Relaxed structures from a DFT study of Ge on S's site in free-standing monolayer 2H-MoS2

They can include metastable forms and reference structures, such as a clean host or a free molecule. Learned potentials proposed many of the starting structures, and made any amorphous part.

A slab (GeMo36S71, charge +2), relaxed in HSE06:
108
Lattice="18.902 0 0 -9.451 16.3696 0 0 0 19" pbc="T T F"
S -0.007 1.823 7.462
S 3.164 1.839 7.514
S 12.601 1.83 7.549
S 15.754 1.852 7.499
S -1.603 4.528 7.499
S 1.588 4.528 7.502
S 14.168 4.552 7.55
S -3.16 7.27 7.549
S -0.003 7.267 7.538
S -1.58 10 7.548
S 1.578 9.999 7.547
S -0.002 12.733 7.549
S 3.156 12.732 7.547
S -7.887 15.438 7.515
S -4.727 15.461 7.547
S 1.576 15.466 7.548
S 4.731 15.467 7.538
S 7.9 15.459 7.502
S 6.297 1.838 7.562
S 9.45 1.827 7.559
S 4.735 4.545 7.56
S 7.878 4.552 7.565
S 11.023 4.552 7.561
S 3.157 7.265 7.551
S 6.305 7.274 7.563
S 9.451 7.275 7.566
S 12.596 7.275 7.561
S -4.733 10 7.559
S 4.732 10 7.558
S 7.879 10 7.563
S 11.023 9.999 7.565
S -6.318 12.725 7.562
S -3.158 12.73 7.552
S 6.313 12.732 7.551
S 9.457 12.724 7.56
S -1.578 15.468 7.552
Mo 0.019 0.05 9.011
Mo -1.554 2.716 9.022
Mo 1.541 2.687 9.011
Mo 3.125 0.014 9.066
Mo 6.293 0.009 9.1
Mo 9.452 0.004 9.101
Mo 12.61 0.009 9.091
Mo 15.789 0.026 9.058
Mo 4.715 2.738 9.111
Mo 7.876 2.733 9.114
Mo 11.031 2.732 9.107
Mo 14.189 2.733 9.093
Mo -0.004 5.411 9.058
Mo 3.141 5.435 9.094
Mo 15.754 5.443 9.094
Mo 6.302 5.458 9.116
Mo 9.452 5.458 9.115
Mo 12.601 5.456 9.109
Mo -1.578 8.173 9.092
Mo 1.574 8.171 9.091
Mo 4.724 8.178 9.107
Mo 7.876 8.185 9.115
Mo 11.025 8.183 9.115
Mo 14.175 8.179 9.107
Mo -3.154 10.91 9.101
Mo -0.001 10.908 9.094
Mo 3.153 10.912 9.098
Mo 6.306 10.917 9.107
Mo 9.45 10.911 9.115
Mo 12.597 10.91 9.113
Mo -4.737 13.644 9.1
Mo -1.58 13.644 9.097
Mo 1.579 13.644 9.094
Mo 4.737 13.649 9.09
Mo 11.013 13.645 9.111
Mo 7.89 13.66 9.094
S 3.083 1.799 10.648
S 12.616 1.819 10.645
S 15.817 1.822 10.601
S -1.546 4.488 10.601
S 1.531 4.476 10.603
S 14.182 4.544 10.649
S -0.003 7.237 10.622
S -3.143 7.263 10.645
S 3.138 7.259 10.645
S -1.573 9.994 10.642
S 1.573 9.994 10.64
S -3.154 12.734 10.646
S 0.001 12.731 10.64
S 3.158 12.739 10.64
S 6.309 12.751 10.645
S -7.893 15.529 10.648
S -4.744 15.471 10.634
S -1.579 15.462 10.646
S 1.585 15.463 10.642
S 4.757 15.482 10.622
S 7.916 15.534 10.602
S 6.298 1.821 10.653
S 9.457 1.818 10.656
S 7.878 4.549 10.666
S 11.03 4.546 10.661
S 4.719 4.557 10.655
S 6.298 7.279 10.662
S 9.451 7.275 10.665
S 12.605 7.273 10.661
S -4.722 9.999 10.655
S 4.723 10.005 10.652
S 7.871 10.005 10.662
S 11.026 10.001 10.666
S -6.304 12.733 10.653
S 9.439 12.732 10.655
Ge 0.786 1.368 11.538

A slab (GeMo36S71, charge +1, net moment 1 μB), relaxed in HSE06:
108
Lattice="18.902 0 0 -9.451 16.3696 0 0 0 19" pbc="T T F"
S -0.005 1.816 7.583
S 3.141 1.847 7.64
S 15.734 1.824 7.63
S 1.595 4.525 7.641
S -1.591 4.568 7.607
S -7.865 15.435 7.606
S 7.872 15.443 7.63
S 6.295 1.831 7.693
S 9.448 1.826 7.701
S 12.601 1.83 7.692
S 4.725 4.547 7.698
S 7.871 4.549 7.705
S 11.018 4.548 7.698
S 14.163 4.548 7.678
S -3.158 7.284 7.668
S 0.007 7.282 7.665
S 3.158 7.264 7.693
S 6.299 7.27 7.706
S 9.444 7.271 7.702
S 12.593 7.274 7.688
S -4.727 10.002 7.68
S -1.571 10.008 7.676
S 1.584 10.004 7.687
S 4.731 9.998 7.702
S 7.872 9.996 7.699
S 11.021 9.997 7.688
S -6.297 12.72 7.668
S -3.144 12.732 7.676
S 0.008 12.736 7.687
S 3.158 12.731 7.693
S 6.31 12.727 7.692
S 9.445 12.72 7.678
S -4.715 15.462 7.664
S -1.57 15.467 7.687
S 1.579 15.467 7.693
S 4.726 15.46 7.685
Mo 0.03 0.014 9.118
Mo -1.549 2.746 9.119
Mo 3.124 0.008 9.181
Mo 6.295 0.004 9.228
Mo 9.452 0.004 9.242
Mo 12.611 0.008 9.237
Mo 15.78 0.017 9.196
Mo 1.52 2.696 9.154
Mo 4.701 2.727 9.237
Mo 11.029 2.732 9.248
Mo 14.193 2.735 9.225
Mo -0.006 5.429 9.182
Mo 3.137 5.436 9.237
Mo -3.146 5.454 9.205
Mo 12.6 5.458 9.238
Mo -4.726 8.184 9.228
Mo -1.576 8.181 9.216
Mo 1.576 8.177 9.229
Mo 11.024 8.184 9.242
Mo -6.302 10.913 9.228
Mo -3.149 10.913 9.225
Mo 0.003 10.912 9.23
Mo 3.154 10.913 9.243
Mo 6.305 10.914 9.248
Mo 9.452 10.911 9.238
Mo -7.875 13.646 9.204
Mo -4.729 13.643 9.215
Mo -1.575 13.644 9.23
Mo 1.582 13.645 9.239
Mo 4.737 13.645 9.237
Mo 7.89 13.653 9.225
Mo 7.868 2.73 9.25
Mo 6.294 5.453 9.255
Mo 9.448 5.456 9.253
Mo 4.723 8.177 9.25
Mo 7.873 8.182 9.253
S 3.062 1.801 10.735
S -1.548 4.512 10.729
S 1.516 4.478 10.736
S -7.892 15.5 10.728
S 6.279 1.813 10.786
S 9.45 1.819 10.795
S 12.622 1.825 10.784
S 15.838 1.824 10.751
S 4.708 4.537 10.793
S 7.871 4.544 10.803
S 11.031 4.549 10.796
S 14.191 4.553 10.77
S -0.004 7.246 10.751
S -3.143 7.266 10.765
S 3.135 7.259 10.786
S 6.296 7.273 10.803
S 9.453 7.276 10.799
S 12.607 7.278 10.785
S -4.723 10.005 10.775
S -1.575 9.996 10.771
S 1.572 9.997 10.781
S 4.725 10.003 10.795
S 7.88 10.007 10.796
S 11.031 10.007 10.785
S -6.305 12.743 10.765
S -3.157 12.735 10.77
S 0 12.732 10.779
S 3.158 12.737 10.787
S 6.316 12.747 10.784
S 9.464 12.742 10.77
S -4.753 15.471 10.751
S -1.583 15.461 10.781
S 1.583 15.465 10.787
S 4.755 15.477 10.766
S 7.923 15.534 10.751
Ge -0.431 1.565 11.417

A slab (GeMo36S71, charge +1, net moment 3 μB), relaxed in HSE06:
108
Lattice="18.902 0 0 -9.451 16.3696 0 0 0 19" pbc="T T F"
S 0 1.819 7.817
S 3.163 1.823 7.79
S 6.304 1.822 7.813
S 9.451 1.821 7.814
S 12.598 1.822 7.812
S 15.74 1.824 7.79
S 4.73 4.549 7.816
S 7.877 4.549 7.814
S 11.025 4.549 7.813
S 14.172 4.549 7.814
S -1.585 4.555 7.79
S 1.586 4.556 7.79
S -3.155 7.277 7.812
S 0 7.272 7.815
S 3.155 7.277 7.812
S 6.303 7.276 7.814
S 9.451 7.275 7.814
S 12.599 7.276 7.813
S -4.727 10.003 7.814
S -1.576 10.003 7.811
S 1.577 10.003 7.811
S 4.728 10.002 7.814
S 7.877 10.001 7.813
S 11.026 10.001 7.813
S -6.301 12.727 7.813
S -3.152 12.731 7.812
S 0 12.732 7.812
S 3.152 12.731 7.811
S 6.302 12.727 7.812
S 9.451 12.727 7.815
S -7.873 15.447 7.791
S 7.874 15.447 7.79
S -4.728 15.462 7.816
S -1.575 15.462 7.812
S 1.576 15.462 7.811
S 4.729 15.462 7.815
Mo 1.59 2.737 9.329
Mo 17.312 2.737 9.33
Mo 9.451 16.352 9.329
Mo 3.136 0.009 9.354
Mo 6.301 0.003 9.361
Mo 9.451 0.001 9.36
Mo 12.601 0.003 9.36
Mo 15.767 0.009 9.353
Mo 4.728 2.728 9.361
Mo 7.876 2.73 9.363
Mo 11.026 2.73 9.362
Mo 14.174 2.728 9.36
Mo 0 5.439 9.353
Mo -3.152 5.459 9.36
Mo 3.152 5.458 9.36
Mo 6.304 5.458 9.363
Mo 9.451 5.457 9.363
Mo 12.598 5.458 9.362
Mo -1.578 8.183 9.36
Mo 1.578 8.183 9.36
Mo 4.728 8.184 9.363
Mo 7.877 8.184 9.363
Mo 11.026 8.184 9.363
Mo 14.175 8.184 9.362
Mo -3.151 10.912 9.36
Mo 0 10.911 9.359
Mo 3.151 10.913 9.36
Mo 6.302 10.912 9.362
Mo 9.451 10.909 9.363
Mo 12.6 10.911 9.363
Mo -7.875 13.639 9.361
Mo -4.728 13.639 9.361
Mo -1.577 13.642 9.359
Mo 1.577 13.642 9.359
Mo 4.729 13.639 9.36
Mo 7.875 13.639 9.36
S 3.145 1.816 10.906
S 6.303 1.819 10.911
S 9.451 1.819 10.91
S 12.6 1.819 10.91
S 15.757 1.816 10.905
S -1.57 4.544 10.905
S 1.57 4.544 10.905
S 4.73 4.55 10.909
S 7.878 4.548 10.912
S 11.025 4.548 10.911
S 14.172 4.55 10.908
S -3.151 7.277 10.91
S 0 7.268 10.901
S 3.152 7.277 10.91
S 6.302 7.276 10.912
S 9.451 7.275 10.911
S 12.6 7.276 10.911
S -4.725 10.003 10.91
S -1.575 10.003 10.908
S 1.575 10.003 10.908
S 4.726 10.004 10.91
S 7.876 10.002 10.912
S 11.026 10.002 10.912
S -6.3 12.73 10.91
S -3.151 12.732 10.908
S 0 12.732 10.906
S 3.151 12.733 10.908
S 6.3 12.73 10.91
S 9.451 12.726 10.909
S -7.876 15.466 10.906
S -4.732 15.464 10.902
S -1.576 15.46 10.908
S 1.577 15.46 10.908
S 4.733 15.464 10.901
S 7.876 15.466 10.905
Ge 0.002 1.819 11.21

A slab (GeMo36S71, net moment 2 μB), relaxed in HSE06:
108
Lattice="18.902 0 0 -9.451 16.3696 0 0 0 19" pbc="T T F"
S 0 1.819 7.663
S 3.165 1.82 7.691
S 6.305 1.822 7.741
S 12.597 1.822 7.741
S 15.737 1.82 7.691
S 4.73 4.55 7.74
S 14.172 4.55 7.74
S -1.584 4.559 7.691
S 1.584 4.559 7.691
S -3.155 7.278 7.741
S 0 7.283 7.732
S 3.155 7.277 7.741
S -1.576 10.006 7.744
S 1.577 10.006 7.744
S -6.301 12.727 7.741
S -3.149 12.73 7.745
S 0 12.732 7.747
S 3.149 12.73 7.744
S 6.301 12.727 7.741
S 9.451 12.726 7.74
S -7.869 15.447 7.692
S 7.87 15.447 7.691
S -4.718 15.456 7.732
S -1.572 15.46 7.745
S 1.573 15.46 7.745
S 4.719 15.456 7.732
S 9.451 1.821 7.751
S 7.877 4.549 7.753
S 11.025 4.549 7.753
S 6.303 7.276 7.753
S 9.451 7.275 7.757
S 12.599 7.276 7.753
S -4.727 10.002 7.751
S 4.728 10.002 7.751
S 7.876 10.001 7.753
S 11.026 10.001 7.753
Mo 0 0.019 9.201
Mo -1.559 2.719 9.201
Mo 1.559 2.718 9.201
Mo 3.136 0.008 9.254
Mo 6.298 0.002 9.286
Mo 9.451 0 9.295
Mo 12.604 0.002 9.286
Mo 15.767 0.008 9.254
Mo 4.715 2.726 9.277
Mo 7.873 2.728 9.298
Mo 11.029 2.728 9.297
Mo 14.187 2.726 9.276
Mo -3.143 5.449 9.276
Mo 0 5.44 9.254
Mo 3.143 5.449 9.277
Mo 6.299 5.455 9.297
Mo 9.451 5.456 9.303
Mo 12.603 5.455 9.297
Mo -4.724 8.182 9.297
Mo -1.575 8.182 9.286
Mo 1.576 8.182 9.286
Mo 4.724 8.182 9.298
Mo 7.875 8.185 9.303
Mo 11.027 8.185 9.303
Mo -6.302 10.915 9.298
Mo -3.15 10.913 9.295
Mo 0 10.912 9.293
Mo 3.151 10.913 9.295
Mo 6.302 10.916 9.298
Mo 9.451 10.915 9.297
Mo -4.728 13.643 9.286
Mo -1.576 13.642 9.293
Mo 1.577 13.642 9.293
Mo 4.729 13.643 9.286
Mo -7.879 13.651 9.277
Mo 7.879 13.651 9.277
S 3.093 1.816 10.8
S 6.284 1.818 10.835
S 9.451 1.818 10.844
S 12.618 1.818 10.835
S 15.809 1.816 10.8
S -1.544 4.499 10.8
S 1.544 4.499 10.8
S 4.712 4.539 10.83
S 7.871 4.545 10.848
S 11.031 4.545 10.848
S 14.19 4.539 10.83
S -3.141 7.262 10.835
S 0 7.253 10.819
S 3.141 7.262 10.835
S 6.296 7.273 10.848
S 12.606 7.273 10.848
S -4.724 10.004 10.844
S -1.574 9.998 10.839
S 1.574 9.998 10.839
S 4.725 10.004 10.844
S 7.876 10.009 10.848
S 11.026 10.009 10.848
S -6.308 12.746 10.835
S -3.155 12.736 10.839
S 0 12.732 10.84
S 3.155 12.736 10.839
S 6.308 12.747 10.835
S 9.451 12.748 10.831
S -7.902 15.512 10.8
S -4.745 15.471 10.819
S -1.58 15.462 10.839
S 1.581 15.462 10.839
S 4.745 15.471 10.819
S 7.902 15.512 10.8
S 9.451 7.275 10.851
Ge 0.003 1.818 11.337

A slab (GeMo36S71), relaxed in HSE06:
108
Lattice="18.902 0 0 -9.451 16.3696 0 0 0 19" pbc="T T F"
S -0.016 1.828 7.661
S 3.174 1.829 7.673
S 6.31 1.823 7.729
S 9.448 1.82 7.74
S 12.586 1.818 7.731
S 15.717 1.813 7.693
S 1.569 4.518 7.725
S -1.588 4.581 7.693
S 11.009 4.554 7.743
S 14.155 4.559 7.721
S -3.158 7.29 7.731
S 0.007 7.273 7.746
S 12.587 7.287 7.743
S -4.728 10.006 7.74
S -1.565 10.001 7.743
S -6.299 12.721 7.729
S -3.136 12.721 7.729
S 0.016 12.723 7.747
S -7.873 15.435 7.672
S -4.698 15.444 7.702
S -1.558 15.453 7.729
S 1.583 15.453 7.743
S 4.732 15.456 7.747
S 7.898 15.48 7.725
S 4.715 4.552 7.756
S 7.864 4.554 7.754
S 3.15 7.254 7.773
S 6.292 7.278 7.774
S 9.436 7.284 7.761
S 1.589 9.994 7.764
S 4.733 9.999 7.781
S 7.869 10.01 7.773
S 11.014 10.01 7.754
S 3.165 12.725 7.764
S 6.319 12.742 7.773
S 9.442 12.738 7.756
Mo 0.098 0.058 9.204
Mo 1.573 2.615 9.204
Mo 17.302 2.743 9.211
Mo -6.296 16.367 9.225
Mo 12.605 0.004 9.287
Mo 15.76 0.037 9.269
Mo 4.719 2.712 9.276
Mo 7.872 2.726 9.291
Mo 11.02 2.731 9.287
Mo 14.166 2.737 9.262
Mo -0.028 5.431 9.268
Mo 3.129 5.42 9.305
Mo 6.291 5.45 9.311
Mo 9.442 5.459 9.301
Mo 12.59 5.463 9.283
Mo 15.738 5.462 9.262
Mo -1.577 8.18 9.286
Mo 1.573 8.17 9.309
Mo 4.719 8.174 9.326
Mo 7.869 8.188 9.32
Mo 11.019 8.191 9.301
Mo 14.171 8.189 9.286
Mo -6.301 10.917 9.29
Mo -3.146 10.91 9.285
Mo 0.005 10.907 9.299
Mo 3.155 10.91 9.318
Mo 6.307 10.924 9.326
Mo 9.451 10.924 9.311
Mo -4.717 13.636 9.266
Mo -1.568 13.637 9.282
Mo 1.583 13.64 9.3
Mo -7.865 13.654 9.275
Mo 4.737 13.651 9.309
Mo 7.897 13.677 9.305
Mo -3.142 16.365 9.267
Mo 0.005 16.367 9.286
S 3.119 1.769 10.801
S 6.293 1.804 10.826
S 9.45 1.816 10.835
S 12.607 1.827 10.827
S 15.767 1.845 10.808
S 1.507 4.421 10.798
S -1.59 4.521 10.808
S 4.71 4.517 10.845
S 7.871 4.537 10.85
S 11.025 4.547 10.838
S 14.172 4.55 10.815
S -0.012 7.245 10.832
S -3.155 7.267 10.827
S 12.601 7.277 10.838
S -4.723 10.006 10.835
S -1.577 9.996 10.838
S 11.032 10.013 10.849
S -6.292 12.746 10.826
S -3.149 12.734 10.825
S 0 12.732 10.841
S 9.469 12.76 10.845
S -7.848 15.512 10.801
S -4.73 15.463 10.796
S -1.576 15.458 10.825
S 1.581 15.466 10.839
S 4.746 15.486 10.832
S 7.952 15.581 10.797
S 3.131 7.241 10.86
S 6.296 7.266 10.868
S 9.451 7.275 10.855
S 1.571 9.994 10.856
S 4.726 10.003 10.87
S 7.882 10.013 10.867
S 3.157 12.74 10.856
S 6.321 12.765 10.86
Ge -0.168 1.916 11.339

A slab (GeMo36S71, net moment 2 μB), relaxed in HSE06:
108
Lattice="18.902 0 0 -9.451 16.3696 0 0 0 19" pbc="T T F"
S 15.739 1.814 7.845
S -1.576 4.557 7.849
S 1.583 4.583 7.843
S 7.851 15.436 7.841
S 0.007 1.815 7.908
S 3.162 1.812 7.868
S 6.304 1.817 7.872
S 9.452 1.818 7.872
S 12.599 1.818 7.869
S 4.734 4.548 7.864
S 7.883 4.545 7.868
S 11.032 4.545 7.871
S 14.182 4.545 7.875
S -3.15 7.276 7.871
S -0.002 7.282 7.867
S 3.155 7.289 7.857
S 6.306 7.276 7.861
S 9.458 7.273 7.868
S 12.606 7.273 7.873
S -4.725 10.003 7.875
S -1.58 10.007 7.871
S 1.57 10.01 7.862
S 4.723 10.005 7.859
S 7.879 10 7.862
S 11.032 10.001 7.87
S -6.299 12.731 7.876
S -3.156 12.735 7.877
S -0.008 12.735 7.87
S 3.141 12.732 7.861
S 6.291 12.722 7.857
S 9.455 12.727 7.867
S -7.87 15.457 7.871
S -4.734 15.464 7.886
S -1.581 15.461 7.875
S 1.569 15.461 7.869
S 4.717 15.457 7.864
Mo 3.142 0.007 9.431
Mo 6.3 0.003 9.425
Mo 9.449 0 9.421
Mo 12.597 -0.001 9.415
Mo 4.733 2.732 9.415
Mo 7.879 2.729 9.419
Mo 11.028 2.727 9.42
Mo 14.177 2.72 9.416
Mo 17.301 2.735 9.38
Mo 1.605 2.787 9.405
Mo -3.142 5.458 9.418
Mo 0.018 5.458 9.409
Mo 3.158 5.474 9.404
Mo 6.307 5.46 9.411
Mo 9.456 5.455 9.417
Mo 12.605 5.454 9.42
Mo -4.723 8.183 9.422
Mo -1.576 8.187 9.418
Mo 1.578 8.193 9.409
Mo 4.729 8.19 9.407
Mo 7.879 8.184 9.411
Mo 11.03 8.182 9.418
Mo -6.3 10.911 9.422
Mo -3.152 10.914 9.423
Mo -0.002 10.915 9.416
Mo 3.147 10.914 9.409
Mo 6.298 10.908 9.407
Mo 9.451 10.907 9.413
Mo -4.729 13.641 9.427
Mo -1.579 13.643 9.423
Mo 1.572 13.641 9.415
Mo 4.719 13.634 9.407
Mo 7.864 13.628 9.405
Mo 11.026 13.636 9.419
Mo 9.408 16.32 9.405
Mo 6.306 16.354 9.406
S 3.154 1.835 10.972
S 6.303 1.824 10.969
S 9.453 1.819 10.967
S 12.603 1.814 10.966
S 15.768 1.804 10.954
S -1.554 4.532 10.953
S 11.029 4.546 10.967
S 14.183 4.542 10.963
S 1.59 4.582 10.969
S 4.731 4.558 10.955
S 7.878 4.55 10.963
S -3.145 7.274 10.968
S 0.005 7.279 10.956
S 3.156 7.287 10.955
S 6.303 7.279 10.957
S 9.452 7.275 10.962
S 12.603 7.273 10.968
S -4.725 10.002 10.97
S -1.574 10.005 10.967
S 1.576 10.006 10.96
S 4.724 10.004 10.956
S 7.873 10.001 10.958
S 11.024 10.001 10.965
S -6.304 12.729 10.972
S -3.151 12.732 10.973
S 0 12.732 10.965
S 3.148 12.73 10.959
S 6.292 12.722 10.955
S 9.443 12.724 10.958
S 7.849 15.434 10.969
S -7.892 15.456 10.971
S -4.729 15.464 10.973
S -1.576 15.461 10.971
S 1.574 15.458 10.965
S 4.723 15.453 10.954
Ge 0.09 1.782 11.159

A slab (GeMo36S71), relaxed in HSE06:
108
Lattice="18.902 0 0 -9.451 16.3696 0 0 0 19" pbc="T T F"
S 0.001 1.819 7.667
S 3.169 1.822 7.686
S 6.308 1.82 7.735
S 9.452 1.82 7.746
S 12.597 1.821 7.737
S 15.734 1.816 7.693
S 1.581 4.55 7.694
S 4.728 4.549 7.74
S 7.876 4.549 7.749
S 11.023 4.549 7.748
S -1.582 4.564 7.694
S 14.17 4.551 7.735
S -3.155 7.278 7.737
S 0.002 7.281 7.732
S 3.155 7.272 7.743
S 12.598 7.277 7.748
S -4.726 10.002 7.746
S -1.574 10.005 7.741
S 1.579 10.003 7.745
S 11.025 10.002 7.75
S -6.298 12.724 7.736
S -3.146 12.728 7.739
S 0.004 12.73 7.744
S 3.153 12.728 7.745
S 6.306 12.73 7.743
S 9.45 12.728 7.74
S -7.869 15.442 7.686
S -4.716 15.455 7.727
S -1.57 15.458 7.739
S 1.575 15.458 7.741
S 4.721 15.455 7.731
S 7.877 15.454 7.694
S 6.302 7.276 7.752
S 9.449 7.276 7.754
S 4.729 10.002 7.752
S 7.876 10.003 7.752
Mo 0.019 0.02 9.202
Mo 3.138 0.007 9.249
Mo -1.562 2.72 9.206
Mo 1.568 2.703 9.202
Mo 6.301 0 9.28
Mo 9.453 -0.001 9.29
Mo 12.604 0.001 9.283
Mo 15.763 0.015 9.255
Mo 4.719 2.723 9.273
Mo 7.874 2.727 9.293
Mo 11.028 2.728 9.293
Mo 14.184 2.728 9.273
Mo -0.007 5.439 9.255
Mo 3.142 5.443 9.279
Mo -3.146 5.45 9.274
Mo 6.298 5.454 9.295
Mo 9.45 5.456 9.299
Mo 12.602 5.456 9.292
Mo -4.724 8.183 9.293
Mo -1.575 8.181 9.283
Mo 1.576 8.179 9.287
Mo 4.724 8.18 9.298
Mo 7.875 8.185 9.302
Mo 11.026 8.186 9.299
Mo -6.301 10.915 9.293
Mo -3.149 10.912 9.291
Mo 0.002 10.91 9.291
Mo 3.152 10.912 9.295
Mo 6.304 10.917 9.299
Mo 9.452 10.916 9.296
Mo -7.874 13.65 9.274
Mo -4.726 13.64 9.281
Mo -1.574 13.641 9.288
Mo 1.578 13.641 9.291
Mo 4.731 13.643 9.287
Mo 7.883 13.656 9.279
S 3.102 1.81 10.798
S 6.289 1.815 10.831
S 9.452 1.817 10.839
S 12.615 1.818 10.831
S 15.799 1.817 10.803
S -1.55 4.506 10.803
S 1.539 4.486 10.798
S 4.713 4.535 10.829
S 7.872 4.543 10.844
S 11.03 4.545 10.843
S 14.187 4.541 10.826
S -3.143 7.263 10.832
S -0.001 7.253 10.819
S 3.141 7.258 10.836
S 6.297 7.271 10.847
S 9.452 7.275 10.848
S 12.605 7.273 10.843
S -4.723 10.004 10.84
S -1.574 9.997 10.836
S 1.575 9.997 10.839
S 4.726 10.003 10.845
S 7.878 10.009 10.847
S 11.028 10.008 10.844
S -6.303 12.744 10.831
S -3.153 12.735 10.834
S 0.001 12.731 10.837
S 3.156 12.736 10.839
S 6.311 12.749 10.836
S 9.455 12.749 10.83
S -7.892 15.507 10.799
S -4.742 15.469 10.813
S -1.579 15.461 10.834
S 1.581 15.462 10.836
S 4.744 15.472 10.819
S 7.91 15.523 10.798
Ge -0.115 1.882 11.333

A slab (GeMo36S71, charge -1, net moment 1 μB), relaxed in r2SCAN+rVV10:
108
Lattice="19.0338 0 0 -9.5169 16.4837 0 0 0 19" pbc="T T F"
S 3.195 1.814 7.889
S 6.352 1.826 7.895
S 9.516 1.828 7.894
S 12.681 1.826 7.889
S 15.841 1.815 7.883
S -1.582 4.606 7.883
S 1.583 4.604 7.886
S 4.758 4.577 7.896
S 7.93 4.576 7.895
S 11.102 4.577 7.892
S 14.275 4.579 7.89
S -3.172 7.336 7.89
S 0.001 7.334 7.894
S 3.173 7.334 7.892
S 6.344 7.326 7.895
S 9.516 7.326 7.894
S 12.69 7.327 7.892
S -4.756 10.076 7.894
S -1.585 10.078 7.893
S 1.585 10.077 7.893
S 4.757 10.074 7.894
S 7.93 10.073 7.894
S 11.105 10.074 7.894
S -6.336 12.817 7.895
S -3.169 12.82 7.896
S -0.001 12.821 7.894
S 3.168 12.819 7.893
S 6.338 12.816 7.891
S 9.518 12.822 7.895
S -7.905 15.558 7.889
S -4.751 15.563 7.899
S -1.584 15.564 7.896
S 1.583 15.564 7.893
S 4.752 15.563 7.893
S 7.908 15.557 7.885
S 0.001 1.831 7.954
Mo 4.769 2.741 9.448
Mo 11.101 2.744 9.448
Mo 14.265 2.741 9.441
Mo 1.635 2.775 9.44
Mo 17.398 2.776 9.437
Mo -3.173 5.507 9.441
Mo 3.172 5.506 9.446
Mo 6.345 5.494 9.449
Mo 9.517 5.493 9.449
Mo 12.688 5.495 9.445
Mo -4.758 8.245 9.448
Mo -1.586 8.25 9.448
Mo 1.587 8.25 9.449
Mo 4.758 8.245 9.45
Mo 7.93 8.242 9.449
Mo 11.104 8.242 9.448
Mo 3.17 10.99 9.45
Mo 6.342 10.988 9.449
Mo 9.517 10.988 9.448
Mo -7.92 13.73 9.447
Mo 1.584 13.734 9.45
Mo 4.752 13.732 9.449
Mo 7.921 13.73 9.445
Mo 9.517 16.428 9.441
Mo 3.166 16.479 9.448
Mo 7.933 2.744 9.451
Mo -0.001 5.508 9.453
Mo -6.341 10.988 9.451
Mo -3.169 10.99 9.451
Mo 0 10.991 9.45
Mo -4.751 13.732 9.454
Mo -1.583 13.734 9.452
Mo -6.331 16.477 9.458
Mo -3.165 16.479 9.454
Mo 0 16.48 9.451
Mo 6.333 16.476 9.452
S 3.181 1.83 11.012
S 6.349 1.828 11.009
S 9.519 1.829 11.006
S 12.686 1.828 11.003
S 15.851 1.83 11.006
S -1.59 4.588 11.006
S 1.588 4.588 11.008
S 4.757 4.579 11
S 7.931 4.578 11.005
S 11.105 4.578 11.002
S 14.276 4.578 10.994
S -3.172 7.33 11.003
S 0 7.336 11.006
S 3.171 7.331 11.006
S 6.344 7.326 11.004
S 9.517 7.325 11.003
S 12.69 7.325 11.002
S -4.756 10.073 11.006
S -1.585 10.076 11.007
S 1.586 10.077 11.007
S 4.757 10.074 11.005
S 7.93 10.074 11.004
S 11.103 10.073 11.004
S -6.34 12.817 11.008
S -3.168 12.818 11.009
S 0.001 12.82 11.007
S 3.169 12.819 11.006
S 6.34 12.818 11.005
S 9.516 12.822 10.999
S -7.924 15.561 11.011
S -4.749 15.562 11.011
S -1.581 15.564 11.009
S 1.585 15.565 11.006
S 4.75 15.563 11.005
S 7.924 15.561 11.008
Ge -0.001 1.833 11.117
